Relaxed structures from a DFT study of Y on Al's site at the intrinsic stacking fault on (111) in AlN (F-43m)

They can include metastable forms, forms that only their symmetry keeps from distorting, and reference structures, such as a clean host or a free molecule. Many lattices were held, and may come from another functional. Learned potentials proposed many of the starting structures, and made any amorphous part.

A periodic cell with the fault and a point defect at one site (131 Al, 132 N and 1 Y atoms), relaxed in r2SCAN:
264
Lattice="9.2651 -5.3492 0 0 10.6984 0 0 0 27.6933" pbc="T T T"
Al 4.634 -2.674 0.02
Al 7.723 -2.676 0.02
Al 3.089 0 0.021
Al 6.179 -0.001 0.02
Al 1.546 2.674 0.022
Al 4.633 2.674 0.022
Al 7.721 2.673 0.019
Al 0.002 5.349 0.02
Al 3.09 5.35 0.02
Al 6.177 5.348 0.019
Al 1.545 8.024 0.02
Al 0 10.697 0.019
N 4.634 -2.674 1.911
N 7.723 -2.676 1.911
N 0 -0.001 1.911
N 3.089 0 1.913
N 6.179 -0.001 1.911
N 1.546 2.674 1.913
N 4.633 2.674 1.913
N 7.721 2.673 1.911
N 0.002 5.348 1.911
N 3.089 5.35 1.911
N 6.177 5.348 1.911
N 1.545 8.024 1.911
Al 6.178 -3.567 2.535
Al 1.545 -0.892 2.537
Al 4.634 -0.891 2.537
Al 7.723 -0.893 2.537
Al 0.002 1.782 2.537
Al 3.089 1.782 2.539
Al 6.177 1.782 2.537
Al 1.546 4.457 2.537
Al 4.633 4.457 2.537
Al 7.721 4.457 2.536
Al 0.001 7.132 2.535
Al 3.089 7.133 2.536
N 6.178 -3.566 4.427
N 1.545 -0.891 4.428
N 4.634 -0.891 4.429
N 7.723 -0.893 4.428
N 0.001 1.782 4.428
N 3.089 1.782 4.43
N 6.177 1.782 4.428
N 1.546 4.457 4.429
N 4.632 4.457 4.429
N 7.72 4.456 4.428
N 0.001 7.132 4.426
N 3.089 7.133 4.428
Al 7.722 -4.458 5.052
Al 3.089 -1.782 5.054
Al 6.178 -1.784 5.052
Al 1.545 0.891 5.055
Al 4.633 0.891 5.055
Al 7.722 0.891 5.052
Al 0.003 3.565 5.054
Al 3.089 3.565 5.055
Al 6.176 3.565 5.054
Al 1.545 6.241 5.052
Al 4.633 6.241 5.052
Al 0 8.915 5.052
N 7.722 -4.457 6.941
N 3.089 -1.781 6.946
N 6.177 -1.783 6.942
N 1.545 0.891 6.947
N 4.633 0.891 6.947
N 7.721 0.892 6.941
N 0.003 3.564 6.946
N 3.089 3.565 6.947
N 6.174 3.564 6.946
N 1.545 6.239 6.941
N 4.633 6.24 6.941
N 0.001 8.915 6.941
Al 7.72 -2.674 7.566
Al 3.089 0.003 7.575
Al 6.178 -0.001 7.568
Al 9.264 0 7.566
Al 1.548 2.672 7.575
Al 4.63 2.672 7.575
Al 7.722 2.675 7.566
Al 3.089 5.35 7.567
Al 6.179 5.349 7.566
Al 1.545 8.022 7.566
Al 4.633 8.022 7.566
Al 0 10.697 7.567
N 7.717 -2.671 9.454
N 0 -0.001 9.458
N 3.089 0.004 9.472
N 6.177 0 9.458
N 9.259 0.002 9.454
N 1.548 2.672 9.472
N 4.629 2.672 9.472
N 7.726 2.678 9.454
N 3.089 5.349 9.458
N 6.183 5.351 9.454
N 1.546 8.017 9.454
N 4.631 8.017 9.454
Al 6.177 -3.566 10.085
Al 9.256 -3.563 10.077
Al 4.635 -0.902 10.077
Al 7.72 -0.891 10.09
Al 3.089 1.783 10.117
Al 6.187 1.786 10.077
Al 1.537 4.464 10.077
Al 4.641 4.464 10.077
Al 7.723 4.458 10.09
Al 0 7.132 10.084
Al 3.089 7.13 10.09
Al 1.543 9.796 10.077
N 6.177 -3.566 11.974
N 9.241 -3.559 11.959
N 4.638 -0.917 11.959
N 7.722 -0.892 11.986
N 6.201 1.79 11.96
N 1.526 4.475 11.959
N 4.652 4.474 11.959
N 7.721 4.457 11.986
N 0 7.132 11.974
N 3.089 7.132 11.986
N 1.539 9.782 11.959
N 3.089 1.783 12.055
Al 3.089 -1.781 12.607
Al 6.185 -1.792 12.613
Al 1.486 0.857 12.572
Al 4.692 0.857 12.573
Al 7.733 0.889 12.613
Al 0.003 3.564 12.607
Al 3.089 3.634 12.572
Al 6.175 3.564 12.607
Al 9.257 3.557 12.613
Al 7.709 6.238 12.612
Al 1.541 6.252 12.613
Al 4.637 6.252 12.613
N 1.313 0.757 14.408
N 4.864 0.758 14.408
N 3.089 3.833 14.408
N 3.089 -1.758 14.503
N 6.219 -1.82 14.499
N 7.774 0.873 14.499
N 9.223 3.53 14.499
N 0.022 3.553 14.503
N 6.155 3.553 14.504
N 7.669 6.222 14.499
N 1.534 6.295 14.499
N 4.643 6.295 14.5
Al 6.177 -3.567 15.134
Al 9.195 -3.591 15.117
Al 4.689 -0.94 15.116
Al 7.738 -0.902 15.118
Y 3.088 1.783 15.079
Al 6.247 1.758 15.116
Al 7.705 4.448 15.119
Al 1.531 4.53 15.117
Al 4.647 4.53 15.117
Al 0 7.132 15.134
Al 3.089 7.151 15.118
Al 1.488 9.758 15.117
N 6.177 -3.566 17.02
N 1.538 -0.888 17.012
N 4.64 -0.887 17.012
N 7.729 -0.896 17.009
N 0.001 1.775 17.012
N 6.177 1.775 17.012
N 1.552 4.461 17.012
N 4.626 4.461 17.012
N 7.714 4.453 17.009
N 0.001 7.132 17.021
N 3.089 7.14 17.008
N 3.089 1.783 17.251
Al 3.089 -1.775 17.627
Al 6.185 -1.784 17.635
Al 7.726 0.885 17.635
Al 0.008 3.562 17.627
Al 6.17 3.561 17.627
Al 9.258 3.565 17.635
Al 1.548 6.248 17.635
Al 4.63 6.248 17.635
Al 7.717 6.234 17.635
Al 1.524 0.879 17.702
Al 4.653 0.879 17.702
Al 3.089 3.589 17.702
N 3.089 -1.776 19.525
N 6.184 -1.784 19.529
N 7.725 0.886 19.529
N 0.007 3.562 19.525
N 6.171 3.562 19.525
N 9.259 3.565 19.529
N 1.548 6.246 19.529
N 4.63 6.246 19.53
N 7.718 6.235 19.529
N 1.525 0.88 19.583
N 4.653 0.88 19.583
N 3.089 3.588 19.583
Al 4.634 -2.669 20.154
Al 7.726 -2.679 20.154
Al 3.089 -0.001 20.179
Al 6.192 -0.009 20.18
Al 1.545 2.674 20.179
Al 4.633 2.674 20.179
Al 7.717 2.67 20.154
Al 0.007 5.347 20.154
Al 6.171 5.347 20.154
Al 9.251 5.34 20.18
Al 3.089 5.366 20.18
Al 1.544 8.03 20.154
N 4.634 -2.671 22.048
N 7.725 -2.677 22.048
N 7.719 2.672 22.048
N 0.004 5.347 22.048
N 6.174 5.347 22.048
N 1.544 8.027 22.048
N 3.089 -0.002 22.068
N 6.186 -0.005 22.067
N 1.544 2.675 22.068
N 4.635 2.675 22.068
N 9.257 5.344 22.067
N 3.089 5.359 22.067
Al 6.178 -3.567 22.674
Al 4.636 -0.892 22.685
Al 7.729 -0.896 22.682
Al -0.001 1.78 22.685
Al 3.089 1.782 22.689
Al 6.179 1.78 22.685
Al 1.547 4.46 22.685
Al 4.632 4.46 22.685
Al 7.714 4.453 22.682
Al 0.001 7.132 22.674
Al 3.089 7.14 22.682
Al 1.542 9.806 22.685
N 6.178 -3.567 24.567
N 4.635 -0.893 24.576
N 7.726 -0.894 24.573
N 0 1.782 24.575
N 3.089 1.783 24.579
N 6.179 1.781 24.575
N 1.546 4.459 24.575
N 4.633 4.459 24.575
N 7.718 4.455 24.573
N 0.001 7.132 24.567
N 3.089 7.136 24.573
N 1.544 9.806 24.575
Al 3.089 -1.782 25.199
Al 6.18 -1.785 25.196
Al 1.544 0.89 25.2
Al 4.634 0.89 25.2
Al 7.724 0.89 25.196
Al 0.003 3.565 25.199
Al 3.089 3.567 25.2
Al 6.176 3.564 25.199
Al 9.264 3.565 25.196
Al 1.545 6.243 25.196
Al 4.633 6.242 25.196
Al 7.72 6.239 25.196
N 7.721 -4.459 27.087
N 3.09 -1.783 27.089
N 6.179 -1.784 27.088
N 1.545 0.891 27.09
N 4.634 0.891 27.091
N 7.723 0.89 27.087
N 0.002 3.565 27.09
N 3.089 3.566 27.09
N 6.177 3.565 27.089
N 1.545 6.241 27.088
N 4.634 6.241 27.088
N 0 8.914 27.087

A periodic cell with the fault and a point defect at one site (131 Al, 132 N and 1 Y atoms), relaxed in r2SCAN:
264
Lattice="9.2651 -5.3492 0 0 10.6984 0 0 0 27.6933" pbc="T T T"
Al 4.633 -2.675 0.016
Al 7.721 -2.674 0.016
Al 0.001 0 0.014
Al 3.089 0 0.014
Al 6.178 0 0.016
Al 1.545 2.674 0.014
Al 4.634 2.675 0.016
Al 7.722 2.674 0.015
Al 0.001 5.349 0.016
Al 3.089 5.349 0.016
Al 6.178 5.349 0.015
Al 1.545 8.023 0.016
N 4.633 -2.675 1.907
N 7.721 -2.674 1.907
N 0.001 0 1.904
N 3.088 0 1.904
N 6.177 0 1.907
N 1.545 2.674 1.904
N 4.634 2.675 1.907
N 7.722 2.674 1.907
N 0 5.349 1.907
N 3.09 5.349 1.907
N 6.178 5.35 1.907
N 1.545 8.023 1.907
Al 6.177 -3.566 2.533
Al 1.545 -0.892 2.53
Al 4.632 -0.891 2.529
Al 7.721 -0.891 2.533
Al 0.001 1.783 2.53
Al 3.089 1.783 2.53
Al 6.178 1.783 2.533
Al 1.545 4.456 2.529
Al 4.634 4.458 2.533
Al 7.723 4.458 2.529
Al 0.001 7.131 2.533
Al 3.089 7.131 2.533
N 6.176 -3.565 4.426
N 1.545 -0.891 4.421
N 4.63 -0.89 4.419
N 7.72 -0.891 4.426
N 0.001 1.783 4.421
N 3.089 1.783 4.421
N 6.179 1.784 4.426
N 1.545 4.454 4.419
N 4.635 4.458 4.426
N 7.725 4.459 4.419
N 0.001 7.131 4.426
N 3.089 7.131 4.426
Al 7.722 -4.457 5.047
Al 3.088 -1.783 5.047
Al 6.172 -1.78 5.046
Al 1.545 0.892 5.046
Al 4.633 0.892 5.047
Al 0.001 3.565 5.047
Al 3.089 3.565 5.047
Al 6.183 3.569 5.046
Al 1.545 6.234 5.047
Al 0.001 8.916 5.047
Al 7.722 0.891 5.055
Al 4.633 6.241 5.055
N 7.723 -4.455 6.938
N 6.164 -1.775 6.935
N 9.264 -1.786 6.938
N 1.545 0.891 6.937
N 4.631 0.895 6.938
N 3.091 3.563 6.938
N 6.191 3.574 6.935
N 1.545 6.225 6.935
N 0.004 8.915 6.938
N 3.085 8.915 6.938
N 7.722 0.892 6.951
N 4.633 6.241 6.951
Al 7.707 -2.666 7.548
Al 4.648 2.683 7.548
Al 1.545 8.007 7.548
Al 4.626 -2.671 7.572
Al 0.002 0.001 7.563
Al 3.088 0.001 7.563
Al 6.171 0.004 7.572
Al 1.545 2.673 7.563
Al 7.728 2.678 7.572
Al 0 5.342 7.572
Al 3.089 5.342 7.572
Al 6.183 5.353 7.572
N 7.683 -2.652 9.423
N 4.672 2.697 9.423
N 1.545 7.979 9.423
N 0.008 0.004 9.46
N 3.081 0.005 9.46
N 6.163 0.012 9.467
N 9.263 -0.018 9.468
N 1.545 2.666 9.46
N 7.738 2.681 9.468
N 3.092 5.332 9.468
N 6.191 5.361 9.468
N 4.616 8.03 9.468
Al 9.217 -3.538 10.04
Al 3.137 1.811 10.041
Al 1.545 9.751 10.041
Al 6.163 -3.553 10.09
Al 4.621 -0.885 10.099
Al 7.703 -0.886 10.09
Al 6.191 1.797 10.09
Al 1.545 4.444 10.099
Al 4.652 4.463 10.09
Al 7.734 4.465 10.099
Al 0.005 7.113 10.09
Al 3.084 7.114 10.09
N 9.052 -3.443 11.893
N 3.302 1.906 11.893
N 1.545 9.561 11.893
N 4.612 -0.879 12.001
N 7.677 -0.86 11.987
N 9.261 1.729 11.987
N 6.226 1.806 11.987
N 1.545 4.433 12.002
N 4.677 4.489 11.987
N 7.742 4.47 12.002
N 3.094 7.078 11.987
N 6.128 7.155 11.987
Al 6.158 -1.772 12.622
Al 9.209 -1.739 12.609
Y 1.545 0.892 12.628
Al 4.699 0.919 12.609
Al 7.721 0.892 12.625
Al 9.257 3.496 12.609
Al 3.145 3.609 12.609
Al 6.196 3.577 12.622
Al 1.545 6.219 12.622
Al 4.633 6.241 12.624
Al 7.655 6.268 12.61
Al 3.098 8.845 12.609
N 7.724 -4.45 14.506
N 6.171 -1.78 14.511
N 9.26 -1.79 14.506
N 4.63 0.9 14.506
N 7.721 0.891 14.512
N 3.094 3.559 14.506
N 6.183 3.569 14.511
N 1.545 6.234 14.511
N 4.633 6.241 14.512
N 0.009 8.914 14.506
N 3.08 8.914 14.506
N 1.544 0.892 14.792
Al 6.173 -3.563 15.132
Al 4.626 -0.887 15.127
Al 7.716 -0.89 15.132
Al 6.181 1.786 15.132
Al 1.545 4.449 15.127
Al 4.638 4.46 15.132
Al 7.729 4.462 15.127
Al 0.001 7.127 15.132
Al 3.088 7.127 15.132
Al 9.237 -3.55 15.208
Al 3.117 1.799 15.208
Al 1.545 9.774 15.208
N 4.629 -0.89 17.017
N 7.719 -0.889 17.016
N 6.18 1.784 17.016
N 1.545 4.453 17.017
N 4.635 4.46 17.016
N 7.725 4.46 17.017
N -0.001 7.129 17.016
N 3.09 7.129 17.016
N 6.174 7.133 17.016
N 9.239 -3.551 17.073
N 3.115 1.798 17.073
N 1.544 9.776 17.073
Al 6.176 -1.783 17.633
Al 1.545 0.891 17.624
Al 7.721 0.892 17.635
Al 6.178 3.567 17.633
Al 1.545 6.239 17.634
Al 4.633 6.24 17.635
Al 9.261 -1.772 17.656
Al 4.645 0.89 17.656
Al 3.094 3.578 17.656
Al 9.258 3.556 17.656
Al 7.709 6.239 17.656
Al 3.096 8.905 17.656
N 3.095 -1.787 19.543
N 6.18 -1.785 19.528
N 1.545 0.891 19.53
N 4.639 0.888 19.543
N 7.721 0.891 19.529
N 0.001 3.573 19.543
N 3.089 3.573 19.543
N 6.175 3.565 19.528
N 9.259 3.563 19.543
N 1.545 6.243 19.528
N 4.633 6.241 19.529
N 7.715 6.237 19.543
Al 4.638 -2.677 20.162
Al 7.722 -2.675 20.161
Al 0.001 0 20.159
Al 3.088 0 20.159
Al 6.181 -0.004 20.162
Al 1.545 2.673 20.16
Al 4.632 2.674 20.161
Al 7.716 2.673 20.162
Al 6.173 5.346 20.162
Al 0.001 5.354 20.162
Al 3.088 5.354 20.162
Al 1.545 8.025 20.161
N 4.635 -2.676 22.053
N 7.722 -2.675 22.052
N 0 0 22.052
N 3.089 0 22.052
N 6.179 -0.002 22.053
N 1.545 2.675 22.052
N 4.633 2.674 22.052
N 7.719 2.674 22.053
N 6.175 5.347 22.053
N 0.001 5.352 22.053
N 3.088 5.351 22.053
N 1.545 8.024 22.052
Al 6.178 -3.567 22.679
Al 1.545 -0.891 22.677
Al 4.633 -0.892 22.677
Al 7.723 -0.892 22.679
Al 0.001 1.783 22.677
Al 3.088 1.783 22.677
Al 6.176 1.782 22.679
Al 1.545 4.458 22.677
Al 4.632 4.457 22.678
Al 7.721 4.457 22.677
Al 0 7.134 22.679
Al 3.089 7.133 22.679
N 6.178 -3.567 24.569
N 1.545 -0.892 24.568
N 4.633 -0.892 24.569
N 7.722 -0.892 24.569
N 0.001 1.783 24.569
N 3.089 1.783 24.568
N 6.177 1.783 24.569
N 1.545 4.458 24.569
N 4.633 4.457 24.569
N 7.721 4.457 24.568
N 0.001 7.132 24.569
N 3.089 7.132 24.569
Al 7.722 -4.458 25.193
Al 3.089 -1.783 25.193
Al 6.177 -1.783 25.194
Al 1.545 0.891 25.192
Al 4.633 0.891 25.194
Al 7.722 0.891 25.194
Al 0.001 3.566 25.194
Al 3.089 3.566 25.193
Al 6.177 3.566 25.193
Al 1.545 6.241 25.194
Al 4.633 6.24 25.194
Al 0.001 8.915 25.193
N 7.722 -4.457 27.084
N 3.089 -1.783 27.084
N 6.177 -1.783 27.084
N 1.545 0.891 27.082
N 4.633 0.892 27.084
N 7.722 0.891 27.084
N 0.001 3.566 27.084
N 3.089 3.566 27.084
N 6.178 3.566 27.084
N 1.545 6.24 27.084
N 4.633 6.241 27.084
N 0.001 8.915 27.084

A periodic cell with the fault and a point defect at one site (131 Al, 132 N and 1 Y atoms), relaxed in r2SCAN:
264
Lattice="9.2651 -5.3492 0 0 10.6984 0 0 0 27.6933" pbc="T T T"
Al 4.635 -2.676 0.023
Al 7.724 -2.677 0.026
Al 0 -0.001 0.027
Al 3.089 -0.001 0.027
Al 6.179 -0.002 0.023
Al 1.545 2.674 0.027
Al 4.631 2.673 0.026
Al 7.72 2.673 0.023
Al 6.176 5.347 0.023
Al 0.001 5.35 0.023
Al 3.089 5.35 0.023
Al 1.545 8.025 0.026
N 4.634 -2.676 1.915
N 7.723 -2.676 1.917
N 0 -0.001 1.918
N 3.089 -0.001 1.918
N 6.178 -0.001 1.915
N 1.545 2.674 1.918
N 4.632 2.673 1.917
N 7.72 2.673 1.916
N 0.001 5.35 1.915
N 3.089 5.35 1.915
N 6.176 5.348 1.916
N 1.545 8.024 1.917
Al 6.178 -3.567 2.541
Al 1.545 -0.892 2.544
Al 4.634 -0.893 2.542
Al 7.722 -0.893 2.541
Al 0.001 1.782 2.544
Al 3.088 1.782 2.544
Al 6.177 1.782 2.541
Al 1.545 4.458 2.542
Al 4.632 4.457 2.541
Al 7.721 4.456 2.542
Al 0 7.132 2.541
Al 3.089 7.133 2.541
N 6.178 -3.568 4.433
N 1.545 -0.892 4.435
N 4.634 -0.893 4.434
N 7.722 -0.893 4.433
N 0.001 1.782 4.435
N 3.088 1.782 4.435
N 6.176 1.782 4.433
N 1.545 4.458 4.434
N 4.632 4.457 4.433
N 7.72 4.456 4.434
N 0 7.133 4.433
N 3.089 7.133 4.433
Al 7.722 -4.459 5.059
Al 3.089 -1.783 5.059
Al 6.179 -1.785 5.058
Al 1.545 0.891 5.061
Al 4.633 0.89 5.059
Al 7.721 0.891 5.056
Al 0.001 3.565 5.059
Al 3.088 3.565 5.059
Al 6.176 3.565 5.058
Al 1.545 6.242 5.058
Al 4.633 6.24 5.056
Al 0 8.915 5.059
N 6.179 -1.785 6.949
N 7.721 0.891 6.946
N 6.175 3.564 6.949
N 1.545 6.242 6.949
N 4.633 6.24 6.946
N 3.089 -1.783 6.95
N 1.545 0.891 6.953
N 4.632 0.89 6.95
N 0.002 3.565 6.95
N 3.088 3.565 6.95
N 7.722 6.239 6.95
N 0 8.916 6.95
Al 4.634 -2.676 7.571
Al 7.724 -2.677 7.576
Al 0.001 -0.001 7.578
Al 3.088 -0.001 7.578
Al 6.178 -0.001 7.571
Al 1.545 2.673 7.578
Al 4.631 2.672 7.576
Al 7.721 2.673 7.571
Al 0 5.349 7.571
Al 3.089 5.349 7.571
Al 6.176 5.348 7.571
Al 1.545 8.025 7.576
N 7.725 -2.678 9.469
N 0.001 0 9.471
N 3.088 0 9.471
N 6.178 -0.001 9.461
N 1.544 2.673 9.471
N 4.629 2.672 9.469
N 7.721 2.673 9.461
N 0 5.349 9.46
N 3.089 5.349 9.46
N 6.176 5.349 9.461
N 1.544 8.027 9.469
N 4.633 8.022 9.461
Al 6.176 -3.567 10.087
Al 1.544 -0.889 10.102
Al 4.636 -0.894 10.085
Al 7.721 -0.892 10.087
Al 0.003 1.781 10.102
Al 3.086 1.781 10.102
Al 6.178 1.782 10.087
Al 1.545 4.46 10.085
Al 4.633 4.457 10.087
Al 7.718 4.455 10.085
Al 0 7.13 10.087
Al 3.089 7.13 10.087
N 6.174 -3.565 11.976
N 1.544 -0.888 12.002
N 4.638 -0.895 11.973
N 7.718 -0.891 11.976
N 0.004 1.78 12.002
N 3.085 1.78 12.002
N 6.18 1.784 11.976
N 1.544 4.463 11.973
N 4.636 4.458 11.976
N 7.716 4.454 11.973
N 0 7.128 11.976
N 3.088 7.128 11.976
Al 6.179 -1.785 12.61
Al 1.544 0.891 12.647
Al 4.644 0.885 12.599
Al 7.721 0.891 12.607
Al 0 3.578 12.599
Al 3.089 3.578 12.599
Al 6.175 3.564 12.61
Al 9.255 3.558 12.599
Al 1.544 6.242 12.61
Al 4.633 6.24 12.607
Al 7.71 6.234 12.599
Al 3.099 8.908 12.599
N 6.18 -1.785 14.496
N 9.262 -1.757 14.472
N 4.658 0.881 14.472
N 7.721 0.891 14.486
N 9.244 3.549 14.472
N 3.092 3.592 14.472
N 6.174 3.564 14.496
N 1.544 6.243 14.496
N 4.633 6.24 14.486
N 7.696 6.23 14.472
N 3.11 8.898 14.472
N 1.545 0.891 14.573
Al 9.206 -3.533 15.073
Al 4.633 -0.893 15.108
Al 7.714 -0.883 15.115
Al 3.148 1.817 15.074
Al 6.188 1.784 15.115
Al 9.261 1.772 15.115
Al 1.544 4.458 15.108
Al 4.639 4.466 15.115
Al 7.72 4.456 15.108
Al 3.093 7.121 15.115
Al 6.166 7.133 15.115
Al 1.544 9.737 15.074
N 9.034 -3.433 16.914
N 3.32 1.916 16.914
N 1.545 9.539 16.914
N 4.617 -0.883 17.002
N 7.682 -0.857 17.002
N 9.254 1.73 17.002
N 6.228 1.799 17.002
N 1.545 4.438 17.002
N 4.673 4.493 17.002
N 7.738 4.466 17.002
N 3.1 7.079 17.002
N 6.126 7.148 17.002
Al 6.164 -1.777 17.621
Al 9.216 -1.731 17.617
Y 1.545 0.891 17.587
Al 4.704 0.907 17.618
Al 7.721 0.891 17.636
Al 9.244 3.496 17.618
Al 3.138 3.619 17.618
Al 6.19 3.573 17.621
Al 1.545 6.225 17.621
Al 4.633 6.24 17.636
Al 7.65 6.256 17.618
Al 3.11 8.845 17.618
N 3.094 -1.781 19.522
N 6.18 -1.785 19.52
N 4.633 0.886 19.522
N 7.721 0.891 19.532
N 0.005 3.568 19.522
N 3.085 3.568 19.522
N 6.175 3.564 19.52
N 9.261 3.568 19.522
N 1.545 6.243 19.52
N 4.633 6.24 19.532
N 7.721 6.235 19.522
N 1.545 0.891 19.77
Al 7.725 -2.677 20.149
Al 4.63 2.672 20.149
Al 1.545 8.027 20.149
Al 4.639 -2.676 20.157
Al 3.109 -0.012 20.217
Al 6.18 -0.005 20.157
Al 1.545 2.697 20.217
Al 7.716 2.674 20.157
Al 6.174 5.344 20.157
Al 9.246 5.337 20.217
Al 0.003 5.353 20.156
Al 3.087 5.353 20.157
N 7.726 -2.678 22.046
N 4.629 2.671 22.046
N 1.545 8.028 22.046
N 4.639 -2.676 22.05
N 3.11 -0.013 22.099
N 6.181 -0.005 22.051
N 1.545 2.698 22.099
N 7.716 2.673 22.051
N 6.174 5.344 22.051
N 9.245 5.336 22.099
N 0.003 5.354 22.05
N 3.087 5.354 22.051
Al 1.545 -0.892 22.694
Al 4.648 -0.901 22.698
Al 7.727 -0.894 22.676
Al 0.001 1.782 22.694
Al 3.089 1.782 22.694
Al 6.173 1.778 22.676
Al 7.707 4.448 22.698
Al 1.545 4.474 22.698
Al 4.628 4.455 22.676
Al -0.001 7.137 22.676
Al 3.09 7.137 22.676
Al 6.182 7.128 22.676
N 4.642 -0.897 24.585
N 7.725 -0.893 24.57
N 0 1.783 24.584
N 3.09 1.783 24.584
N 6.175 1.78 24.57
N 1.545 4.467 24.585
N 4.63 4.456 24.57
N 7.713 4.452 24.585
N 0 7.135 24.57
N 3.09 7.135 24.57
N 6.18 7.129 24.57
N 1.545 9.805 24.584
Al 3.092 -1.783 25.203
Al 6.184 -1.788 25.202
Al 1.545 0.891 25.206
Al 4.634 0.888 25.203
Al 7.722 0.891 25.195
Al 0.003 3.567 25.203
Al 3.087 3.567 25.203
Al 6.171 3.561 25.202
Al 9.263 3.566 25.203
Al 1.545 6.248 25.202
Al 4.633 6.24 25.195
Al 7.721 6.237 25.203
N 3.09 -1.784 27.094
N 6.181 -1.786 27.093
N 1.545 0.891 27.097
N 4.634 0.89 27.094
N 7.722 0.891 27.088
N 0.001 3.566 27.094
N 3.088 3.566 27.094
N 6.174 3.563 27.093
N 1.545 6.244 27.093
N 4.633 6.24 27.088
N 7.721 6.239 27.094
N -0.001 8.914 27.094
